Relaxed structures: P-4m2 AlGaAs2(100) [zincblende (110)] on Fm-3m LuN(100)

3 cells of AlGaAs2(100) on 6 of LuN(100), with [011] along [011]; the film is strained by +2.1% and −3.9% in the plane and +0.9% along its normal. The learned potential PET-MAD placed the film on the substrate, for up to three pairs of terminations. DFT then relaxed up to 6 Å on each side of the interface, with the rest of the substrate held and the rest of the film rigid, and the same atoms of each slab alone.

The interface (18 Al, 36 As, 18 Ga, 60 Lu and 60 N atoms), relaxed in r2SCAN+rVV10:
192
Lattice="6.6692 0 0 0 10.0038 0 0 0 60.48" pbc="T T F"
N 0.001 0.001 7.203
N 3.335 0.001 7.203
Lu 1.668 1.668 7.203
Lu 5.003 1.668 7.203
N 0.001 3.335 7.203
N 3.335 3.335 7.203
Lu 1.668 5.002 7.203
Lu 5.003 5.002 7.203
N 0.001 6.67 7.203
N 3.335 6.67 7.203
Lu 1.668 8.337 7.203
Lu 5.003 8.337 7.203
N 1.667 1.67 9.484
N 5.002 1.67 9.484
Lu 0.002 3.334 9.503
Lu 3.336 3.334 9.503
N 1.667 5.004 9.484
N 5.002 5.004 9.484
Lu 0.002 6.668 9.503
Lu 3.336 6.668 9.503
N 1.667 8.339 9.484
N 5.002 8.339 9.484
Lu 0.002 10.003 9.503
Lu 3.336 10.003 9.503
N 0 0 11.844
N 3.335 0 11.844
Lu 1.667 1.667 11.844
Lu 5.002 1.667 11.844
N 0 3.335 11.844
N 3.335 3.335 11.844
Lu 1.667 5.002 11.844
Lu 5.002 5.002 11.844
N 0 6.669 11.844
N 3.335 6.669 11.844
Lu 1.667 8.336 11.844
Lu 5.002 8.336 11.844
Lu 0 0 14.202
Lu 3.335 0 14.202
N 1.667 1.667 14.202
N 5.002 1.667 14.202
Lu 0 3.335 14.202
Lu 3.335 3.335 14.202
N 1.667 5.002 14.202
N 5.002 5.002 14.202
Lu 0 6.669 14.202
Lu 3.335 6.669 14.202
N 1.667 8.336 14.202
N 5.002 8.336 14.202
N 0 0 16.56
N 3.335 0 16.56
Lu 1.667 1.667 16.56
Lu 5.002 1.667 16.56
N 0 3.335 16.56
N 3.335 3.335 16.56
Lu 1.667 5.002 16.56
Lu 5.002 5.002 16.56
N 0 6.669 16.56
N 3.335 6.669 16.56
Lu 1.667 8.336 16.56
Lu 5.002 8.336 16.56
Lu 0 0 18.918
Lu 3.335 0 18.918
N 1.667 1.667 18.918
N 5.002 1.667 18.918
Lu 0 3.335 18.918
Lu 3.335 3.335 18.918
N 1.667 5.002 18.918
N 5.002 5.002 18.918
Lu 0 6.669 18.918
Lu 3.335 6.669 18.918
N 1.667 8.336 18.918
N 5.002 8.336 18.918
N 0 0 21.276
N 3.335 0 21.276
Lu 1.667 1.667 21.276
Lu 5.002 1.667 21.276
N 0 3.335 21.276
N 3.335 3.335 21.276
Lu 1.667 5.002 21.276
Lu 5.002 5.002 21.276
N 0 6.669 21.276
N 3.335 6.669 21.276
Lu 1.667 8.336 21.276
Lu 5.002 8.336 21.276
Lu 0 0 23.634
Lu 3.335 0 23.634
N 1.667 1.667 23.634
N 5.002 1.667 23.634
Lu 0 3.335 23.634
Lu 3.335 3.335 23.634
N 1.667 5.002 23.634
N 5.002 5.002 23.634
Lu 0 6.669 23.634
Lu 3.335 6.669 23.634
N 1.667 8.336 23.634
N 5.002 8.336 23.634
Lu 4.991 8.336 25.924
Lu 4.997 1.646 25.968
Lu 1.67 1.683 25.979
N 3.313 3.338 26.017
N 0.046 3.369 25.974
Lu 1.676 4.984 25.983
Lu 5.03 5.001 26.007
N 3.335 6.679 26.017
Lu 1.653 8.317 25.99
N 3.368 9.986 25.988
N 6.617 9.979 25.987
N 0.007 6.668 26.05
N 5.067 1.703 28.143
N 1.603 8.451 28.135
N 1.635 1.646 28.23
N 4.97 5.074 28.187
Lu 0.004 0.036 28.3
Lu 3.22 0.041 28.331
Lu 0 3.284 28.33
Lu 3.351 6.62 28.329
Lu 3.449 3.276 28.354
Lu 0.004 6.708 28.449
N 1.761 4.925 28.604
N 4.962 8.249 28.796
Al 1.719 4.96 30.589
Al 4.412 8.299 30.669
As 2.001 7.335 30.898
As 4.095 0.697 30.98
As 6.212 3.948 31
Al 6.203 1.644 31.51
As 2.948 3.97 32.722
As 5.33 7.299 32.785
As 0.928 0.479 33.034
Ga 3.107 1.528 33.035
Ga 5.196 4.843 33.001
Ga 0.979 7.988 32.982
As 6.386 3.945 34.947
Al 2.001 4.758 34.88
Al 4.275 8.127 34.884
As 4.212 0.592 34.985
Al 6.451 1.474 34.979
As 2.033 7.219 35.007
As 0.86 0.601 36.967
Ga 3.119 1.458 36.968
As 3.083 3.935 36.967
Ga 5.343 4.793 36.968
As 5.306 7.27 36.967
Ga 0.896 8.127 36.968
As 4.206 0.583 38.983
Al 6.452 1.454 38.983
As 6.429 3.918 38.983
Al 2.006 4.789 38.983
As 1.983 7.253 38.983
Al 4.229 8.123 38.983
As 0.86 0.601 40.998
Ga 3.119 1.458 40.999
As 3.083 3.935 40.998
Ga 5.343 4.793 40.999
As 5.306 7.27 40.998
Ga 0.896 8.127 40.999
As 4.206 0.583 43.014
Al 6.452 1.454 43.014
As 6.429 3.918 43.014
Al 2.006 4.789 43.014
As 1.983 7.253 43.014
Al 4.229 8.123 43.014
As 0.86 0.601 45.03
Ga 3.119 1.458 45.031
As 3.083 3.935 45.03
Ga 5.343 4.793 45.031
As 5.306 7.27 45.03
Ga 0.896 8.127 45.031
As 4.206 0.583 47.046
Al 6.452 1.454 47.045
As 6.429 3.918 47.046
Al 2.006 4.789 47.045
As 1.983 7.253 47.046
Al 4.229 8.123 47.045
Ga 3.102 1.462 49.036
Ga 5.325 4.796 49.036
Ga 0.879 8.131 49.036
As 0.833 0.606 49.083
As 3.056 3.94 49.083
As 5.279 7.275 49.083
As 4.203 0.573 51.045
As 6.426 3.908 51.045
As 1.98 7.243 51.045
Al 6.456 1.438 51.174
Al 2.01 4.772 51.174
Al 4.233 8.107 51.174
Ga 2.766 1.696 52.629
Ga 4.989 5.03 52.629
Ga 0.542 8.365 52.629
As 0.702 0.68 53.335
As 2.925 4.014 53.335
As 5.149 7.349 53.335

The strained slab of P-4m2 AlGaAs2(100) [zincblende (110)] alone (18 Al, 36 As and 18 Ga atoms), relaxed in r2SCAN+rVV10:
72
Lattice="6.6692 0 0 0 10.0038 0 0 0 35.84" pbc="T T F"
As 4.025 0.693 6.583
As 6.248 4.028 6.583
As 1.802 7.362 6.583
Al 6.103 1.698 7.251
Al 1.656 5.033 7.251
Al 3.879 8.367 7.251
Ga 3.132 1.45 8.761
Ga 5.355 4.785 8.761
Ga 0.909 8.12 8.761
As 0.861 0.597 8.859
As 3.084 3.932 8.859
As 5.307 7.266 8.859
As 4.188 0.619 10.843
As 6.411 3.954 10.843
As 1.965 7.288 10.843
Al 6.451 1.481 10.881
Al 2.005 4.816 10.881
Al 4.228 8.15 10.881
As 0.861 0.61 12.881
Ga 3.121 1.467 12.882
As 3.084 3.944 12.881
Ga 5.344 4.802 12.882
As 5.307 7.279 12.881
Ga 0.898 8.136 12.882
As 4.208 0.592 14.897
Al 6.453 1.464 14.897
As 6.431 3.927 14.897
Al 2.007 4.798 14.897
As 1.985 7.262 14.897
Al 4.23 8.133 14.897
As 0.861 0.61 16.912
Ga 3.121 1.467 16.913
As 3.084 3.944 16.912
Ga 5.344 4.802 16.913
As 5.307 7.279 16.912
Ga 0.898 8.136 16.913
As 4.208 0.592 18.928
Al 6.453 1.464 18.928
As 6.431 3.927 18.928
Al 2.007 4.798 18.928
As 1.985 7.262 18.928
Al 4.23 8.133 18.928
As 0.861 0.61 20.944
Ga 3.121 1.467 20.945
As 3.084 3.944 20.944
Ga 5.344 4.802 20.945
As 5.307 7.279 20.944
Ga 0.898 8.136 20.945
As 4.208 0.592 22.96
Al 6.453 1.464 22.959
As 6.431 3.927 22.96
Al 2.007 4.798 22.959
As 1.985 7.262 22.96
Al 4.23 8.133 22.959
As 0.834 0.615 24.997
Ga 3.103 1.471 24.95
As 3.057 3.95 24.997
Ga 5.327 4.806 24.95
As 5.28 7.284 24.997
Ga 0.88 8.14 24.95
As 4.205 0.583 26.959
As 6.428 3.917 26.959
As 1.982 7.252 26.959
Al 6.458 1.447 27.088
Al 2.012 4.781 27.088
Al 4.235 8.116 27.088
Ga 2.767 1.705 28.543
Ga 4.99 5.039 28.543
Ga 0.544 8.374 28.543
As 0.704 0.689 29.249
As 2.927 4.024 29.249
As 5.15 7.358 29.249

The interface (18 Al, 36 As, 18 Ga, 60 Lu and 60 N atoms), relaxed in r2SCAN+rVV10:
192
Lattice="6.6692 0 0 0 10.0038 0 0 0 60.48" pbc="T T F"
N 0.001 0.001 6.947
N 3.335 0.001 6.947
Lu 1.668 1.668 6.947
Lu 5.003 1.668 6.947
N 0.001 3.335 6.947
N 3.335 3.335 6.947
Lu 1.668 5.002 6.947
Lu 5.003 5.002 6.947
N 0.001 6.67 6.947
N 3.335 6.67 6.947
Lu 1.668 8.337 6.947
Lu 5.003 8.337 6.947
N 1.667 1.67 9.228
N 5.002 1.67 9.228
Lu 0.002 3.334 9.248
Lu 3.336 3.334 9.248
N 1.667 5.004 9.228
N 5.002 5.004 9.228
Lu 0.002 6.668 9.248
Lu 3.336 6.668 9.248
N 1.667 8.339 9.228
N 5.002 8.339 9.228
Lu 0.002 10.003 9.248
Lu 3.336 10.003 9.248
N 0 0 11.588
N 3.335 0 11.588
Lu 1.667 1.667 11.588
Lu 5.002 1.667 11.588
N 0 3.335 11.588
N 3.335 3.335 11.588
Lu 1.667 5.002 11.588
Lu 5.002 5.002 11.588
N 0 6.669 11.588
N 3.335 6.669 11.588
Lu 1.667 8.336 11.588
Lu 5.002 8.336 11.588
Lu 0 0 13.946
Lu 3.335 0 13.946
N 1.667 1.667 13.946
N 5.002 1.667 13.946
Lu 0 3.335 13.946
Lu 3.335 3.335 13.946
N 1.667 5.002 13.946
N 5.002 5.002 13.946
Lu 0 6.669 13.946
Lu 3.335 6.669 13.946
N 1.667 8.336 13.946
N 5.002 8.336 13.946
N 0 0 16.304
N 3.335 0 16.304
Lu 1.667 1.667 16.304
Lu 5.002 1.667 16.304
N 0 3.335 16.304
N 3.335 3.335 16.304
Lu 1.667 5.002 16.304
Lu 5.002 5.002 16.304
N 0 6.669 16.304
N 3.335 6.669 16.304
Lu 1.667 8.336 16.304
Lu 5.002 8.336 16.304
Lu 0 0 18.662
Lu 3.335 0 18.662
N 1.667 1.667 18.662
N 5.002 1.667 18.662
Lu 0 3.335 18.662
Lu 3.335 3.335 18.662
N 1.667 5.002 18.662
N 5.002 5.002 18.662
Lu 0 6.669 18.662
Lu 3.335 6.669 18.662
N 1.667 8.336 18.662
N 5.002 8.336 18.662
N 0 0 21.02
N 3.335 0 21.02
Lu 1.667 1.667 21.02
Lu 5.002 1.667 21.02
N 0 3.335 21.02
N 3.335 3.335 21.02
Lu 1.667 5.002 21.02
Lu 5.002 5.002 21.02
N 0 6.669 21.02
N 3.335 6.669 21.02
Lu 1.667 8.336 21.02
Lu 5.002 8.336 21.02
Lu 0 0 23.378
Lu 3.335 0 23.378
N 1.667 1.667 23.378
N 5.002 1.667 23.378
Lu 0 3.335 23.378
Lu 3.335 3.335 23.378
N 1.667 5.002 23.378
N 5.002 5.002 23.378
Lu 0 6.669 23.378
Lu 3.335 6.669 23.378
N 1.667 8.336 23.378
N 5.002 8.336 23.378
N 0.003 0.001 25.727
Lu 1.662 1.664 25.733
Lu 5.011 1.665 25.733
N 0.005 3.328 25.748
N 3.332 3.333 25.742
Lu 1.671 4.995 25.731
Lu 4.994 4.998 25.732
N 3.338 6.665 25.726
N 6.664 6.665 25.743
Lu 1.668 8.335 25.726
Lu 5 8.332 25.726
N 3.334 10 25.746
N 1.678 1.627 28.011
N 4.991 1.685 27.989
Lu 3.339 3.323 28.039
N 1.661 5.026 27.974
N 5.006 4.967 28.02
Lu 6.666 6.663 28.009
N 1.663 8.329 28
N 5.007 8.33 27.973
Lu 3.35 9.995 28.021
Lu 6.668 3.338 28.067
Lu 3.314 6.675 28.061
Lu 0.001 9.989 28.053
As 1.734 3.339 30.889
As 4.012 6.677 30.983
As 6.169 9.999 30.997
Ga 1.616 1.006 31.525
Ga 3.86 4.329 31.509
Ga 6.106 7.67 31.593
Al 5.269 0.792 33.118
Al 0.87 4.109 33.075
Al 3.071 7.458 33.11
As 5.26 3.252 33.158
As 0.823 6.569 33.207
As 3.019 9.919 33.172
Ga 1.926 0.792 35.194
As 1.889 3.263 35.155
Ga 4.159 4.122 35.187
As 4.114 6.596 35.165
Ga 6.372 7.464 35.206
As 6.331 9.936 35.163
Al 5.27 0.784 37.191
As 5.247 3.248 37.192
Al 0.823 4.119 37.191
As 0.801 6.582 37.192
Al 3.046 7.454 37.191
As 3.024 9.917 37.192
Ga 1.937 0.788 39.208
As 1.901 3.265 39.207
Ga 4.16 4.123 39.208
As 4.124 6.6 39.207
Ga 6.383 7.457 39.208
As 6.347 9.934 39.207
Al 5.27 0.784 41.223
As 5.247 3.248 41.223
Al 0.823 4.119 41.223
As 0.801 6.582 41.223
Al 3.046 7.454 41.223
As 3.024 9.917 41.223
Ga 1.937 0.788 43.239
As 1.901 3.265 43.238
Ga 4.16 4.123 43.239
As 4.124 6.6 43.238
Ga 6.383 7.457 43.239
As 6.347 9.934 43.238
Al 5.27 0.784 45.254
As 5.247 3.248 45.254
Al 0.823 4.119 45.254
As 0.801 6.582 45.254
Al 3.046 7.454 45.254
As 3.024 9.917 45.254
Ga 1.937 0.788 47.27
As 1.901 3.265 47.27
Ga 4.16 4.123 47.27
As 4.124 6.6 47.27
Ga 6.383 7.457 47.27
As 6.347 9.934 47.27
Al 5.268 0.804 49.269
As 5.236 3.274 49.301
Al 0.822 4.139 49.269
As 0.789 6.608 49.301
Al 3.045 7.473 49.269
As 3.013 9.943 49.301
As 1.901 3.253 51.284
As 4.124 6.588 51.284
As 6.347 9.922 51.284
Ga 1.947 0.772 51.385
Ga 4.17 4.106 51.385
Ga 6.393 7.441 51.385
Al 4.913 1.014 52.891
Al 0.467 4.348 52.891
Al 2.69 7.683 52.891
As 2.837 0.009 53.56
As 5.06 3.344 53.56
As 0.614 6.679 53.56

The strained slab of P-4m2 AlGaAs2(100) [zincblende (110)] alone (18 Al, 36 As and 18 Ga atoms), relaxed in r2SCAN+rVV10:
72
Lattice="6.6692 0 0 0 10.0038 0 0 0 35.84" pbc="T T F"
As 1.752 3.33 6.593
As 3.975 6.665 6.593
As 6.198 9.999 6.593
Ga 1.597 1.006 7.289
Ga 3.82 4.341 7.289
Ga 6.043 7.675 7.29
Al 5.28 0.751 8.754
Al 0.834 4.085 8.754
Al 3.057 7.42 8.754
As 5.245 3.222 8.879
As 0.799 6.556 8.879
As 3.022 9.891 8.879
As 1.88 3.254 10.839
As 4.103 6.588 10.839
As 6.326 9.923 10.839
Ga 1.924 0.778 10.891
Ga 4.147 4.112 10.891
Ga 6.37 7.447 10.891
Al 5.269 0.769 12.88
As 5.247 3.233 12.88
Al 0.823 4.104 12.88
As 0.801 6.567 12.88
Al 3.046 7.438 12.88
As 3.024 9.902 12.88
Ga 1.937 0.773 14.896
As 1.901 3.25 14.895
Ga 4.16 4.107 14.896
As 4.124 6.585 14.895
Ga 6.383 7.442 14.896
As 6.347 9.919 14.895
Al 5.269 0.769 16.911
As 5.247 3.233 16.911
Al 0.823 4.104 16.911
As 0.801 6.567 16.911
Al 3.046 7.438 16.911
As 3.024 9.902 16.911
Ga 1.937 0.773 18.927
As 1.901 3.25 18.927
Ga 4.16 4.107 18.927
As 4.124 6.585 18.927
Ga 6.383 7.442 18.927
As 6.347 9.919 18.927
Al 5.269 0.769 20.942
As 5.247 3.233 20.943
Al 0.823 4.104 20.942
As 0.801 6.567 20.943
Al 3.046 7.438 20.942
As 3.024 9.902 20.943
Ga 1.937 0.773 22.959
As 1.901 3.25 22.958
Ga 4.16 4.107 22.959
As 4.124 6.585 22.958
Ga 6.383 7.442 22.959
As 6.347 9.919 22.958
Al 5.268 0.789 24.958
As 5.236 3.259 24.989
Al 0.822 4.124 24.958
As 0.789 6.593 24.989
Al 3.045 7.458 24.958
As 3.012 9.928 24.989
As 1.901 3.238 26.972
As 4.124 6.573 26.972
As 6.347 9.907 26.972
Ga 1.947 0.757 27.073
Ga 4.17 4.091 27.073
Ga 6.393 7.426 27.073
Al 4.913 0.999 28.579
Al 0.467 4.333 28.579
Al 2.69 7.668 28.579
As 5.06 3.329 29.249
As 0.614 6.663 29.249
As 2.837 9.998 29.249
